Relaxed point defects in In2WO6 (P212121)

Each is one defect in a periodic cell, named by the atoms that it adds and removes. Nearby atoms may have rearranged, and its site needn't be the most stable one. Unless it was free, the lattice is the bulk crystal's, which may come from another functional.

One interstitial Cl atom (ClIn32O96W16, charge +1), loosely relaxed in r2SCAN:
145
Lattice="9.6609 0 0 4.8304 -8.9219 0 0 0 -20.5362" pbc="T T T"
O 6.107 -4.669 -20.293
O 5.847 -7.622 -20.163
O 10.719 -7.524 -20.156
O 10.958 -4.649 -20.241
O 0.996 -1.456 -20.079
O 5.896 -1.357 -20.11
In 9.474 -3.355 -19.536
In 4.807 -3.277 -19.358
W 9.704 -8.915 -19.333
In 7.243 -6.399 -19.26
W 9.601 -0.085 -19.327
In 12.092 -6.305 -19.145
O 8.43 -1.464 -18.771
O 3.883 -1.464 -18.625
O 8.578 -7.659 -18.277
O 13.426 -7.698 -18.29
O 8.212 -4.653 -18.301
O 3.675 -4.701 -18.194
O 5.882 -8.919 -17.733
O 10.749 -8.689 -17.732
O 1.807 -3.065 -17.737
O 6.117 -3.127 -17.591
O 6.098 -5.966 -17.42
O 11.116 -5.783 -17.325
Cl 9.875 -2.957 -16.968
In 7.167 -1.288 -17.044
In 2.625 -1.202 -16.979
W 7.086 -4.543 -16.744
W 2.76 -4.547 -16.547
In 4.886 -7.482 -16.403
In 9.688 -7.172 -16.421
O 3.676 -2.978 -16.025
O 8.142 -2.94 -15.995
O 8.322 -5.646 -15.76
O 13.149 -8.921 -15.713
O 8.411 -8.777 -15.653
O 3.72 -5.803 -15.641
O 6.12 -4.394 -15.122
O 11.205 -4.344 -15.072
O 1.433 -1.238 -15.053
O 6.114 -1.199 -15.084
O 6.192 -7.433 -14.729
O 11.043 -7.377 -14.745
In 4.89 -2.758 -14.291
In 9.713 -2.782 -14.322
W 7.28 -8.876 -14.071
W 12.047 -8.885 -14.13
In 7.24 -5.723 -13.791
In 12.087 -5.745 -13.668
O 8.347 -1.372 -13.403
O 3.562 -1.348 -13.337
O 13.16 -7.569 -13.237
O 8.338 -7.519 -13.211
O 3.787 -4.289 -13.072
O 8.626 -4.314 -13.114
O 6.144 -0.19 -12.568
O 5.95 -3.236 -12.478
O 10.746 -3.226 -12.48
O 1.337 -0.184 -12.544
O 5.875 -5.965 -12.189
O 10.69 -5.975 -12.138
In 2.428 -1.903 -11.605
In 7.268 -1.862 -11.624
In 4.832 -7.778 -11.518
In 9.656 -7.786 -11.493
W 4.85 -4.526 -11.471
W 9.638 -4.521 -11.479
O 3.742 -5.876 -10.772
O 8.553 -5.865 -10.755
O 8.587 -3.145 -10.656
O 3.783 -3.148 -10.647
O 3.519 -0.216 -10.536
O 8.352 -0.203 -10.544
O 5.962 -4.257 -9.963
O 10.786 -4.243 -9.984
O 1.325 -1.318 -9.88
O 6.163 -1.313 -9.886
O 6.142 -7.503 -9.755
O 10.965 -7.507 -9.743
W 7.212 -8.871 -9.02
W 12.051 -8.874 -9.016
In 7.241 -5.615 -8.97
In 12.061 -5.611 -8.997
In 4.83 -2.56 -8.885
In 9.654 -2.572 -8.89
O 13.094 -7.422 -8.354
O 8.265 -7.428 -8.349
O 3.724 -4.265 -7.989
O 8.555 -4.257 -7.981
O 3.464 -1.238 -8.027
O 8.295 -1.242 -8.03
O 1.311 -0.166 -7.442
O 6.149 -0.17 -7.436
O 5.877 -5.833 -7.283
O 10.715 -5.824 -7.292
O 5.906 -3.08 -7.12
O 10.741 -3.081 -7.129
In 4.784 -7.649 -6.761
In 9.634 -7.641 -6.767
W 4.789 -4.502 -6.415
W 9.633 -4.492 -6.405
In 2.402 -1.666 -6.153
In 7.239 -1.673 -6.137
O 3.707 -5.961 -5.815
O 8.544 -5.962 -5.834
O 3.698 -3.229 -5.462
O 8.548 -3.232 -5.45
O 8.56 -0.09 -5.451
O 3.717 -0.074 -5.444
O 5.905 -7.69 -4.845
O 10.726 -7.672 -4.831
O 5.874 -4.552 -4.831
O 10.72 -4.558 -4.825
O 1.08 -1.506 -4.475
O 5.896 -1.483 -4.471
In 7.218 -6.135 -4.18
In 12.055 -6.134 -4.137
W 4.821 -0.017 -3.882
W 9.677 -0.039 -3.885
In 4.773 -3.156 -3.564
In 9.639 -3.191 -3.516
O 8.526 -7.532 -3.153
O 13.371 -7.549 -3.161
O 8.563 -1.369 -3.028
O 3.733 -1.343 -2.977
O 8.271 -4.646 -2.881
O 3.483 -4.63 -2.829
O 5.899 -8.738 -2.302
O 10.719 -8.695 -2.3
O 6.151 -5.757 -2.255
O 11.003 -5.696 -2.235
O 6.138 -2.97 -1.964
O 11.022 -2.966 -1.93
In 4.753 -7.059 -1.381
In 9.613 -7.004 -1.4
W 2.405 -4.403 -1.259
W 7.151 -4.424 -1.33
In 2.399 -1.13 -1.26
In 7.225 -1.124 -1.344
O 8.268 -3.003 -0.671
O 3.483 -3.01 -0.53
O 3.49 -5.734 -0.37
O 8.335 -5.689 -0.405
O 13.328 -8.686 -0.327
O 8.493 -8.64 -0.258

One interstitial Cl atom (ClIn32O96W16, charge +3), loosely relaxed in r2SCAN:
145
Lattice="9.6609 0 0 4.8304 -8.9219 0 0 0 -20.5362" pbc="T T T"
O 6.164 -4.661 -20.262
O 10.965 -4.668 -20.266
O 10.644 -7.635 -20.157
O 5.819 -7.486 -20.128
O 5.814 -1.445 -20.107
O 1.024 -1.348 -20.134
In 4.647 -3.383 -19.664
W 4.842 -8.919 -19.395
In 9.621 -3.283 -19.385
W 4.736 -0.101 -19.369
In 12.118 -6.454 -19.343
In 7.27 -6.305 -19.168
O 3.579 -1.502 -18.795
O 8.665 -1.498 -18.649
O 8.601 -7.701 -18.279
O 3.482 -4.62 -18.279
O 13.297 -7.749 -18.228
O 8.274 -4.511 -18.233
O 5.859 -8.669 -17.771
O 5.877 -3.23 -17.658
O 5.85 -0.087 -17.712
O 11.017 -3.125 -17.593
O 10.895 -5.964 -17.484
O 6.276 -5.836 -17.329
In 2.247 -1.249 -17.103
In 7.596 -0.99 -16.969
W 11.938 -4.633 -16.844
Cl 4.932 -2.346 -16.766
W 7.489 -4.565 -16.517
In 9.71 -7.535 -16.381
In 4.873 -7.177 -16.423
O 8.324 -2.909 -16.113
O 3.662 -3.036 -16.003
O 3.467 -5.683 -15.793
O 3.503 -0.083 -15.763
O 8.552 -5.743 -15.691
O 13.348 -8.724 -15.563
O 11.098 -4.245 -15.183
O 6.268 -4.325 -15.091
O 1.33 -1.233 -15.128
O 6.347 -1.159 -15.011
O 6.284 -7.367 -14.769
O 11.066 -7.392 -14.751
In 9.692 -2.734 -14.344
W 7.239 -8.877 -14.124
In 5.058 -2.685 -14.089
W 12.156 -8.801 -13.991
In 12.099 -5.628 -13.801
In 7.261 -5.72 -13.618
O 3.555 -1.362 -13.397
O 8.371 -7.574 -13.284
O 8.432 -1.31 -13.315
O 13.192 -7.448 -13.162
O 8.682 -4.295 -13.151
O 3.873 -4.278 -13.081
O 1.328 -0.193 -12.612
O 10.807 -3.229 -12.524
O 6.186 -0.167 -12.519
O 6.077 -3.292 -12.403
O 10.75 -5.96 -12.209
O 5.873 -6.008 -12.118
In 2.452 -1.876 -11.625
In 7.326 -1.877 -11.555
In 9.677 -7.753 -11.493
W 9.736 -4.51 -11.494
In 4.864 -7.8 -11.442
W 4.826 -4.553 -11.415
O 8.595 -5.862 -10.827
O 3.742 -5.863 -10.714
O 8.671 -3.158 -10.657
O 3.82 -3.119 -10.675
O 3.519 -0.197 -10.574
O 8.37 -0.21 -10.523
O 10.846 -4.262 -9.997
O 5.977 -4.259 -9.948
O 1.343 -1.307 -9.908
O 6.17 -1.304 -9.874
O 6.155 -7.501 -9.726
O 10.987 -7.491 -9.742
W 7.249 -8.884 -9.016
W 12.049 -8.859 -8.997
In 7.27 -5.622 -8.995
In 12.078 -5.608 -8.929
In 4.855 -2.563 -8.877
In 9.686 -2.547 -8.88
O 8.3 -7.428 -8.382
O 13.114 -7.424 -8.346
O 8.59 -4.265 -8.007
O 3.749 -4.244 -7.987
O 3.481 -1.239 -8.04
O 8.308 -1.235 -8.027
O 1.339 -0.178 -7.445
O 6.153 -0.164 -7.434
O 5.914 -5.821 -7.289
O 10.727 -5.836 -7.27
O 5.933 -3.077 -7.123
O 10.757 -3.082 -7.123
In 4.834 -7.641 -6.782
In 9.624 -7.643 -6.766
W 4.829 -4.496 -6.41
W 9.632 -4.5 -6.419
In 7.245 -1.669 -6.154
In 2.419 -1.682 -6.13
O 3.734 -5.964 -5.852
O 8.545 -5.957 -5.835
O 3.731 -3.237 -5.454
O 8.537 -3.23 -5.472
O 3.738 -0.089 -5.466
O 8.553 -0.07 -5.454
O 5.901 -7.673 -4.834
O 10.738 -7.681 -4.844
O 5.902 -4.557 -4.823
O 10.714 -4.55 -4.83
O 1.074 -1.472 -4.46
O 5.926 -1.496 -4.472
In 7.238 -6.139 -4.16
In 12.062 -6.126 -4.213
W 4.857 -0.04 -3.909
W 9.645 -0.005 -3.903
In 9.593 -3.139 -3.591
In 4.807 -3.191 -3.534
O 8.529 -7.559 -3.172
O 13.348 -7.522 -3.167
O 3.731 -1.374 -3.057
O 8.558 -1.338 -2.993
O 3.441 -4.648 -2.873
O 8.344 -4.642 -2.837
O 5.864 -8.677 -2.287
O 10.707 -8.733 -2.295
O 10.996 -5.771 -2.239
O 6.207 -5.699 -2.248
O 10.938 -2.982 -1.969
O 6.187 -2.983 -1.937
In 9.564 -7.064 -1.408
In 4.778 -6.962 -1.441
W 11.95 -4.417 -1.355
In 2.387 -1.116 -1.417
W 7.263 -4.399 -1.288
In 7.225 -1.13 -1.306
O 3.406 -2.958 -0.713
O 8.325 -2.991 -0.564
O 8.357 -5.724 -0.357
O 3.554 -5.629 -0.387
O 8.447 -8.68 -0.319
O 13.273 -8.6 -0.266

One interstitial Cl atom (ClIn32O96W16, atomic moments summing to 0.9 μB), loosely relaxed in r2SCAN:
145
Lattice="9.6609 0 0 4.8304 -8.9219 0 0 0 -20.5362" pbc="T T T"
O 6.172 -4.601 -20.27
O 10.984 -4.703 -20.233
O 10.682 -7.629 -20.099
O 5.716 -7.434 -20.017
O 1.172 -1.367 -20.036
Cl 6.455 -1.602 -19.764
In 9.682 -3.347 -19.287
W 0.06 -0.068 -19.289
W 9.478 -8.875 -19.247
In 7.244 -6.289 -19.202
In 12.077 -6.437 -19.127
In 4.754 -3.462 -19.129
O 3.794 -1.517 -18.597
O 8.816 -1.543 -18.478
O 13.324 -7.843 -18.216
O 8.547 -7.6 -18.206
O 3.516 -4.816 -18.182
O 8.32 -4.614 -18.223
O 10.614 -8.768 -17.653
O 5.979 -8.728 -17.708
O 11.065 -3.151 -17.583
O 10.957 -5.88 -17.361
O 6.152 -5.827 -17.389
O 6.115 -3.109 -17.423
In 2.404 -1.319 -16.979
In 7.269 -1.23 -17.036
W 12.049 -4.489 -16.613
W 7.256 -4.423 -16.636
In 4.825 -7.262 -16.433
In 9.635 -7.276 -16.323
O 3.49 -3.009 -16.058
O 8.322 -2.956 -16.032
O 8.306 -8.872 -15.673
O 13.165 -8.846 -15.655
O 3.5 -5.735 -15.667
O 8.329 -5.704 -15.673
O 10.968 -4.412 -15.064
O 1.296 -1.272 -15.07
O 6.153 -1.245 -15.073
O 6.155 -4.398 -15.047
O 6.131 -7.452 -14.728
O 10.975 -7.436 -14.68
In 4.829 -2.806 -14.395
In 9.637 -2.805 -14.361
W 7.192 -8.907 -14.111
W 12.049 -8.917 -14.108
In 7.22 -5.761 -13.764
In 12.082 -5.775 -13.735
O 3.497 -1.402 -13.4
O 8.331 -1.396 -13.367
O 8.29 -7.579 -13.23
O 13.132 -7.584 -13.197
O 3.738 -4.299 -13.073
O 8.569 -4.311 -13.072
O 5.879 -3.219 -12.484
O 10.71 -3.224 -12.489
O 1.301 -0.216 -12.537
O 6.136 -0.22 -12.531
O 5.849 -5.973 -12.174
O 10.685 -5.972 -12.17
In 2.433 -1.913 -11.632
In 7.245 -1.899 -11.612
In 4.817 -7.787 -11.509
In 9.656 -7.788 -11.533
W 4.824 -4.517 -11.497
W 9.645 -4.524 -11.493
O 3.731 -5.884 -10.765
O 8.564 -5.892 -10.766
O 3.752 -3.17 -10.622
O 8.572 -3.17 -10.629
O 3.535 -0.223 -10.554
O 8.375 -0.238 -10.523
O 5.956 -4.269 -9.975
O 10.782 -4.258 -9.984
O 1.361 -1.336 -9.871
O 6.185 -1.338 -9.854
O 6.156 -7.521 -9.754
O 10.986 -7.528 -9.755
W 7.243 -8.878 -9.037
W 12.065 -8.876 -9.015
In 7.268 -5.611 -8.995
In 12.094 -5.603 -9.006
In 4.857 -2.601 -8.878
In 9.668 -2.578 -8.894
O 8.294 -7.429 -8.36
O 13.117 -7.423 -8.351
O 8.582 -4.269 -7.966
O 3.518 -1.24 -8.04
O 8.337 -1.24 -8.014
O 3.754 -4.275 -7.946
O 1.368 -0.169 -7.438
O 6.193 -0.174 -7.424
O 5.924 -5.831 -7.287
O 10.752 -5.823 -7.315
O 5.953 -3.084 -7.1
O 10.79 -3.085 -7.145
In 4.836 -7.645 -6.783
In 9.674 -7.628 -6.787
W 4.845 -4.507 -6.382
W 9.679 -4.492 -6.404
In 2.487 -1.693 -6.186
In 7.313 -1.667 -6.125
O 3.781 -5.974 -5.775
O 8.601 -5.954 -5.803
O 3.786 -0.073 -5.462
O 3.77 -3.233 -5.423
O 8.635 -3.223 -5.441
O 8.672 -0.088 -5.445
O 10.78 -7.673 -4.88
O 6.014 -7.666 -4.845
O 5.946 -4.554 -4.811
O 10.809 -4.574 -4.847
O 1.217 -1.504 -4.482
O 5.981 -1.489 -4.455
In 12.109 -6.18 -4.094
In 7.309 -6.096 -4.108
W 0.175 -0.031 -3.911
W 4.883 -0.022 -3.905
In 4.867 -3.193 -3.499
In 9.799 -3.224 -3.504
O 8.599 -7.554 -3.122
O 13.465 -7.601 -3.136
O 8.717 -1.417 -3.099
O 3.821 -1.358 -3.011
O 8.357 -4.596 -2.856
O 3.56 -4.68 -2.787
O 10.856 -8.612 -2.382
O 5.99 -8.741 -2.284
O 6.272 -5.727 -2.197
O 11.002 -5.692 -2.248
O 6.286 -2.912 -1.955
O 11.161 -2.951 -1.911
In 7.385 -1.065 -1.554
In 4.858 -7.038 -1.381
In 9.659 -7.039 -1.346
W 2.457 -4.452 -1.206
W 7.314 -4.363 -1.244
In 2.532 -1.128 -1.237
O 8.459 -3.024 -0.582
O 4.545 -0.757 -0.488
O 3.448 -5.887 -0.382
O 8.432 -5.643 -0.351
O 3.554 -3.184 -0.409
O 13.437 -8.794 -0.289
O 8.076 -8.209 0.001

One interstitial Cl atom (ClIn32O96W16, charge +2, atomic moments summing to 0.8 μB), loosely relaxed in r2SCAN:
145
Lattice="9.6609 0 0 4.8304 -8.9219 0 0 0 -20.5362" pbc="T T T"
O 6.112 -4.677 -20.285
O 5.852 -7.638 -20.166
O 10.713 -7.53 -20.156
O 10.968 -4.653 -20.23
O 0.991 -1.479 -20.064
O 5.887 -1.365 -20.103
In 9.429 -3.386 -19.638
W 9.691 -8.914 -19.351
In 4.829 -3.269 -19.363
In 7.264 -6.403 -19.294
W 9.614 -0.091 -19.329
In 12.093 -6.312 -19.144
O 8.43 -1.471 -18.763
O 3.881 -1.484 -18.613
O 8.559 -7.676 -18.28
O 13.435 -7.699 -18.283
O 8.25 -4.667 -18.296
O 3.647 -4.648 -18.193
O 5.906 -8.914 -17.74
O 10.734 -8.676 -17.738
O 6.185 -3.123 -17.562
O 1.734 -3.026 -17.64
O 6.087 -5.97 -17.432
O 11.128 -5.773 -17.328
Cl 9.835 -2.795 -17.066
In 7.154 -1.259 -17.05
In 2.681 -1.155 -16.954
W 7.097 -4.6 -16.765
W 2.781 -4.563 -16.519
In 4.89 -7.52 -16.393
In 9.704 -7.17 -16.43
O 3.681 -2.983 -16.019
O 8.31 -2.978 -15.985
O 8.331 -5.666 -15.762
O 8.318 -0.009 -15.711
O 8.437 -8.757 -15.628
O 3.739 -5.804 -15.63
O 6.193 -4.342 -15.131
O 11.156 -4.323 -15.118
O 1.438 -1.227 -15.061
O 6.16 -1.225 -15.096
O 6.206 -7.421 -14.734
O 11.053 -7.368 -14.746
In 4.897 -2.743 -14.287
In 9.751 -2.728 -14.235
W 12.05 -8.865 -14.104
W 7.281 -8.86 -14.047
In 7.254 -5.701 -13.778
In 12.054 -5.714 -13.653
O 8.355 -1.349 -13.376
O 3.559 -1.342 -13.338
O 13.157 -7.553 -13.24
O 8.334 -7.51 -13.195
O 3.799 -4.295 -13.093
O 8.639 -4.292 -13.099
O 6.129 -0.19 -12.582
O 5.948 -3.233 -12.484
O 10.787 -3.247 -12.463
O 1.324 -0.187 -12.547
O 5.881 -5.965 -12.194
O 10.676 -5.984 -12.133
In 2.44 -1.895 -11.589
In 7.256 -1.866 -11.614
In 4.828 -7.774 -11.504
In 9.656 -7.788 -11.466
W 4.852 -4.529 -11.472
W 9.63 -4.527 -11.447
O 3.737 -5.876 -10.785
O 8.545 -5.864 -10.745
O 8.596 -3.135 -10.654
O 3.787 -3.156 -10.647
O 8.338 -0.203 -10.551
O 3.511 -0.218 -10.535
O 5.969 -4.258 -9.974
O 10.783 -4.248 -9.973
O 1.32 -1.315 -9.879
O 6.153 -1.311 -9.886
O 6.135 -7.502 -9.751
O 10.962 -7.505 -9.738
W 7.202 -8.869 -9.011
W 12.049 -8.878 -9.01
In 7.234 -5.61 -8.956
In 12.063 -5.617 -8.993
In 4.825 -2.559 -8.881
In 9.658 -2.565 -8.879
O 8.262 -7.426 -8.354
O 13.097 -7.425 -8.363
O 3.725 -4.268 -7.992
O 8.558 -4.252 -7.983
O 3.464 -1.233 -8.025
O 8.295 -1.237 -8.027
O 1.308 -0.172 -7.438
O 6.148 -0.176 -7.435
O 5.875 -5.844 -7.282
O 10.717 -5.828 -7.293
O 5.904 -3.088 -7.122
O 10.746 -3.084 -7.127
In 4.775 -7.658 -6.762
In 9.631 -7.647 -6.774
W 4.789 -4.514 -6.421
W 9.639 -4.497 -6.408
In 2.404 -1.673 -6.152
In 7.234 -1.688 -6.135
O 3.701 -5.966 -5.821
O 8.546 -5.969 -5.846
O 3.694 -3.237 -5.466
O 8.554 -0.101 -5.453
O 8.551 -3.239 -5.448
O 3.711 -0.077 -5.444
O 5.894 -7.696 -4.846
O 10.721 -7.677 -4.834
O 5.87 -4.563 -4.832
O 10.718 -4.564 -4.822
O 1.08 -1.512 -4.471
O 5.892 -1.481 -4.471
In 7.218 -6.15 -4.209
In 12.053 -6.144 -4.144
W 9.672 -0.055 -3.895
W 4.814 -0.015 -3.891
In 4.758 -3.15 -3.589
In 9.635 -3.2 -3.517
O 13.358 -7.561 -3.165
O 8.521 -7.531 -3.154
O 8.556 -1.377 -3.032
O 3.725 -1.343 -2.979
O 8.244 -4.648 -2.894
O 3.485 -4.633 -2.826
O 5.885 -8.745 -2.298
O 10.708 -8.695 -2.294
O 6.128 -5.779 -2.257
O 11.007 -5.697 -2.236
O 6.103 -2.988 -1.971
O 11.007 -2.981 -1.915
In 4.73 -7.088 -1.387
In 9.609 -6.994 -1.41
W 7.103 -4.44 -1.37
In 7.216 -1.122 -1.357
W 2.42 -4.409 -1.266
In 2.392 -1.142 -1.279
O 8.222 -2.981 -0.709
O 3.482 -3.013 -0.527
O 3.49 -5.745 -0.363
O 8.346 -5.658 -0.417
O 13.321 -8.692 -0.31
O 8.485 -8.65 -0.261

One interstitial Be atom (BeIn32O96W16, charge +2), loosely relaxed in r2SCAN:
145
Lattice="9.6609 0 0 4.8304 -8.9219 0 0 0 -20.5362" pbc="T T T"
O 6.02 -4.763 -20.286
O 10.974 -4.737 -20.263
O 5.929 -7.632 -20.151
O 10.724 -7.628 -20.156
O 1.076 -1.454 -20.006
O 6.071 -1.422 -20.001
Be 7.261 -2.324 -19.35
In 4.71 -3.41 -19.273
W 0.056 -0.034 -19.31
W 4.826 -0.041 -19.276
In 12.067 -6.383 -19.155
In 7.251 -6.321 -19.171
In 9.804 -3.364 -19.233
O 3.848 -1.533 -18.612
O 8.528 -1.518 -18.646
O 8.603 -7.707 -18.311
O 13.45 -7.7 -18.289
O 3.513 -4.732 -18.213
O 8.486 -4.739 -18.225
O 6.504 -3.021 -18.011
O 5.896 -8.825 -17.703
O 10.761 -8.778 -17.708
O 11.073 -3.098 -17.542
O 11.011 -5.87 -17.358
O 6.196 -5.805 -17.41
In 2.474 -1.295 -16.977
In 7.311 -1.215 -16.891
W 7.414 -4.463 -16.674
W 2.455 -4.457 -16.614
In 9.708 -7.303 -16.388
In 4.845 -7.231 -16.41
O 3.568 -2.98 -16.08
O 8.397 -2.945 -16.097
O 8.331 -8.808 -15.71
O 3.535 -5.69 -15.662
O 8.395 -5.69 -15.716
O 13.186 -8.779 -15.642
O 6.197 -4.267 -15.236
O 11.001 -4.344 -15.086
O 1.328 -1.2 -15.087
O 6.156 -1.203 -15.074
O 6.178 -7.349 -14.753
O 10.99 -7.393 -14.7
In 4.839 -2.746 -14.366
In 9.686 -2.738 -14.357
W 7.223 -8.838 -14.111
W 12.061 -8.848 -14.059
In 7.178 -5.671 -13.754
In 12.049 -5.71 -13.732
O 8.328 -1.359 -13.383
O 3.508 -1.327 -13.401
O 8.295 -7.509 -13.245
O 13.126 -7.532 -13.185
O 3.746 -4.26 -13.098
O 8.596 -4.287 -13.125
O 1.296 -0.156 -12.575
O 5.919 -3.243 -12.537
O 10.719 -3.193 -12.493
O 6.12 -0.18 -12.54
O 5.826 -5.953 -12.184
O 10.679 -5.947 -12.162
In 2.41 -1.857 -11.636
In 7.222 -1.893 -11.621
In 4.819 -7.764 -11.483
In 9.628 -7.748 -11.51
W 4.793 -4.495 -11.492
W 9.636 -4.493 -11.497
O 3.713 -5.846 -10.767
O 8.539 -5.848 -10.78
O 3.762 -3.109 -10.665
O 8.571 -3.138 -10.651
O 3.499 -0.188 -10.551
O 8.335 -0.207 -10.541
O 5.937 -4.233 -9.992
O 10.767 -4.236 -9.985
O 1.32 -1.3 -9.886
O 6.151 -1.315 -9.877
O 6.123 -7.492 -9.737
O 10.955 -7.501 -9.746
W 7.21 -8.862 -9.02
W 12.036 -8.866 -9.023
In 7.222 -5.598 -9.002
In 12.046 -5.603 -8.995
In 4.823 -2.566 -8.885
In 9.648 -2.556 -8.896
O 8.257 -7.412 -8.356
O 13.081 -7.415 -8.35
O 3.721 -4.265 -7.969
O 8.544 -4.257 -7.971
O 3.465 -1.233 -8.031
O 8.296 -1.23 -8.022
O 1.319 -0.165 -7.429
O 6.144 -0.172 -7.432
O 5.885 -5.828 -7.282
O 10.708 -5.823 -7.288
O 5.912 -3.087 -7.117
O 10.732 -3.078 -7.127
In 4.789 -7.649 -6.773
In 9.626 -7.641 -6.779
W 4.8 -4.502 -6.409
W 9.624 -4.494 -6.415
In 2.415 -1.688 -6.161
In 7.246 -1.679 -6.145
O 3.731 -5.972 -5.801
O 8.551 -5.963 -5.805
O 3.727 -3.232 -5.439
O 8.553 -3.236 -5.425
O 3.713 -0.078 -5.439
O 8.577 -0.102 -5.424
O 5.912 -7.676 -4.816
O 10.73 -7.682 -4.841
O 5.906 -4.556 -4.811
O 10.735 -4.562 -4.831
O 1.117 -1.493 -4.46
O 5.92 -1.474 -4.461
In 7.237 -6.12 -4.148
In 12.064 -6.147 -4.146
W 0.04 -0.032 -3.888
W 4.819 -0.014 -3.9
In 4.842 -3.164 -3.537
In 9.7 -3.186 -3.542
O 13.374 -7.572 -3.135
O 8.54 -7.516 -3.141
O 3.768 -1.363 -2.976
O 8.629 -1.39 -2.96
O 3.506 -4.629 -2.829
O 8.331 -4.565 -2.718
O 5.928 -8.726 -2.279
O 10.726 -8.678 -2.309
O 11.013 -5.717 -2.256
O 6.159 -5.714 -2.222
O 11.012 -2.995 -1.89
O 6.236 -2.948 -1.914
In 4.796 -7.074 -1.38
In 9.642 -7.028 -1.377
In 7.232 -1.066 -1.392
W 2.43 -4.45 -1.268
In 2.405 -1.18 -1.298
W 7.172 -4.445 -1.243
O 3.49 -3.066 -0.509
O 3.482 -5.811 -0.389
O 8.31 -5.767 -0.384
O 8.579 -8.797 -0.277
O 13.38 -8.748 -0.265
O 8.054 -3.037 -0.087

One interstitial Be atom (BeIn32O96W16), loosely relaxed in r2SCAN:
145
Lattice="9.6609 0 0 4.8304 -8.9219 0 0 0 -20.5362" pbc="T T T"
O 6.081 -4.671 -20.263
O 10.98 -4.743 -20.262
O 10.77 -7.679 -20.2
O 5.996 -7.61 -20.15
O 1.092 -1.462 -19.99
O 6.043 -1.479 -19.886
Be 7.494 -1.974 -19.814
W 4.838 -0.055 -19.261
W 0.09 -0.007 -19.326
In 12.068 -6.404 -19.175
In 7.284 -6.286 -19.171
In 4.766 -3.365 -19.231
In 9.806 -3.379 -19.209
O 8.503 -1.551 -18.68
O 3.794 -1.526 -18.608
O 8.627 -7.667 -18.312
O 13.443 -7.712 -18.295
O 3.507 -4.722 -18.228
O 8.394 -4.649 -18.213
O 5.904 -8.798 -17.654
O 10.754 -8.759 -17.68
O 6.222 -3.093 -17.578
O 11.048 -3.104 -17.511
O 10.998 -5.863 -17.388
O 6.177 -5.836 -17.399
In 2.454 -1.292 -16.989
In 7.282 -1.251 -16.948
W 7.284 -4.422 -16.656
W 2.459 -4.472 -16.635
In 4.85 -7.269 -16.417
In 9.658 -7.257 -16.394
O 3.546 -2.99 -16.072
O 8.359 -2.949 -16.056
O 8.336 -8.83 -15.691
O 13.174 -8.819 -15.667
O 3.533 -5.719 -15.68
O 8.352 -5.695 -15.697
O 6.178 -4.359 -15.098
O 11.003 -4.386 -15.085
O 1.335 -1.248 -15.067
O 6.151 -1.229 -15.065
O 6.158 -7.417 -14.73
O 10.986 -7.414 -14.721
In 4.837 -2.783 -14.382
In 9.67 -2.788 -14.378
W 7.22 -8.883 -14.117
W 12.05 -8.873 -14.102
In 7.234 -5.738 -13.772
In 12.061 -5.734 -13.749
O 3.518 -1.369 -13.395
O 8.342 -1.368 -13.393
O 8.308 -7.551 -13.232
O 13.134 -7.545 -13.216
O 3.747 -4.279 -13.093
O 8.577 -4.286 -13.097
O 1.311 -0.186 -12.556
O 5.889 -3.205 -12.501
O 10.72 -3.213 -12.504
O 6.139 -0.182 -12.546
O 5.85 -5.951 -12.193
O 10.678 -5.956 -12.181
In 2.424 -1.893 -11.642
In 7.251 -1.879 -11.635
In 4.816 -7.77 -11.524
In 9.645 -7.767 -11.519
W 4.82 -4.503 -11.507
W 9.639 -4.506 -11.502
O 3.727 -5.865 -10.78
O 8.55 -5.865 -10.779
O 8.574 -3.145 -10.652
O 3.75 -3.148 -10.645
O 3.513 -0.208 -10.568
O 8.359 -0.214 -10.545
O 5.948 -4.244 -9.991
O 10.774 -4.241 -9.998
O 1.328 -1.317 -9.902
O 6.165 -1.314 -9.894
O 6.134 -7.497 -9.775
O 10.97 -7.506 -9.765
W 7.21 -8.867 -9.053
W 12.051 -8.872 -9.024
In 7.235 -5.6 -9.005
In 12.069 -5.601 -9.022
In 4.845 -2.57 -8.897
In 9.649 -2.56 -8.903
O 8.261 -7.415 -8.38
O 13.095 -7.414 -8.361
O 3.481 -1.23 -8.066
O 3.725 -4.256 -7.975
O 8.555 -4.258 -7.995
O 8.298 -1.235 -8.029
O 1.32 -0.166 -7.474
O 6.15 -0.17 -7.458
O 5.886 -5.813 -7.303
O 10.717 -5.812 -7.334
O 10.753 -3.08 -7.16
O 5.918 -3.059 -7.121
In 4.81 -7.629 -6.784
In 9.639 -7.617 -6.815
W 4.798 -4.486 -6.407
W 9.634 -4.493 -6.425
In 2.434 -1.689 -6.213
In 7.253 -1.649 -6.113
O 3.748 -5.95 -5.779
O 8.541 -5.932 -5.829
O 8.593 -3.216 -5.46
O 8.61 -0.069 -5.47
O 3.691 -0.041 -5.515
O 3.731 -3.214 -5.446
O 10.707 -7.671 -4.925
O 5.933 -7.644 -4.862
O 10.761 -4.59 -4.863
O 5.93 -4.503 -4.843
O 1.19 -1.505 -4.505
O 5.913 -1.449 -4.45
In 12.058 -6.219 -4.126
In 7.224 -6.065 -4.137
W 9.573 -8.905 -3.938
W 0.112 -0.043 -3.922
In 9.77 -3.209 -3.557
In 4.85 -3.152 -3.531
O 8.493 -7.489 -3.176
O 8.656 -1.424 -3.157
O 13.384 -7.632 -3.1
O 3.765 -1.337 -2.982
O 3.504 -4.627 -2.848
O 8.346 -4.535 -2.754
O 10.7 -8.506 -2.44
O 5.946 -8.774 -2.298
O 6.151 -5.674 -2.274
O 11.01 -5.702 -2.26
O 11.042 -2.992 -1.892
O 6.22 -2.904 -1.929
In 7.271 -0.879 -1.67
In 4.89 -7.047 -1.394
In 9.607 -7.011 -1.371
W 2.459 -4.464 -1.264
W 7.202 -4.355 -1.254
In 2.421 -1.201 -1.256
O 3.509 -3.083 -0.499
O 3.502 -5.827 -0.405
O 8.286 -5.803 -0.403
O 8.608 -8.825 -0.291
O 13.449 -8.708 -0.272
O 8.193 -3.003 -0.231
